Relaxed crystal structures

CeAl2Si2 (P-3m1), relaxed in r2SCAN:
{"group": "P-3m1", "cell": {"a": 4.205, "c": 6.931}, "sites": [["Ce", "1a", 0, 0, 0], ["Al", "2d", "1/3", "2/3", 0.364], ["Si", "2d", "1/3", "2/3", 0.73]]}

YAlSi (Cmcm), relaxed in revTPSS:
{"group": "Cmcm", "cell": {"a": 3.984, "b": 10.232, "c": 5.683}, "sites": [["Y", "4c", 0, 0.3048, 0.25], ["Al", "4a", 0, 0, 0], ["Si", "4c", 0, 0.5983, 0.25]]}

YAl2Si2 (P-3m1), relaxed in r2SCAN:
{"group": "P-3m1", "cell": {"a": 4.179, "c": 6.619}, "sites": [["Y", "1a", 0, 0, 0], ["Al", "2d", "1/3", "2/3", 0.3578], ["Si", "2d", "1/3", "2/3", 0.7384]]}

Y2Al3Si2 (C2/m), relaxed in r2SCAN:
{"group": "C2/m", "cell": {"a": 10.169, "b": 4.04, "c": 6.61, "beta": 101.09}, "sites": [["Y", "4i", 0.3797, 0, 0.6778], ["Al", "2a", 0, 0, 0], ["Al", "4i", 0.3066, 0, 0.1317], ["Si", "4i", 0.092, 0, 0.6414]]}

Ce3Al4Si6 (P-3m1), relaxed in r2SCAN:
{"group": "P-3m1", "cell": {"a": 4.167, "c": 18.142}, "sites": [["Ce", "1a", 0, 0, 0], ["Ce", "2c", 0, 0, 0.3888], ["Al", "2d", "1/3", "2/3", 0.1414], ["Al", "2d", "1/3", "2/3", 0.7555], ["Si", "2d", "1/3", "2/3", 0.2814], ["Si", "2d", "1/3", "2/3", 0.5038], ["Si", "2d", "1/3", "2/3", 0.8965]]}

CeAlSi2 (P-3m1), relaxed in r2SCAN:
{"group": "P-3m1", "cell": {"a": 4.146, "c": 11.204}, "sites": [["Ce", "2c", 0, 0, 0.181], ["Al", "2d", "1/3", "2/3", 0.4171], ["Si", "2d", "1/3", "2/3", 0.0065], ["Si", "2d", "1/3", "2/3", 0.6451]]}
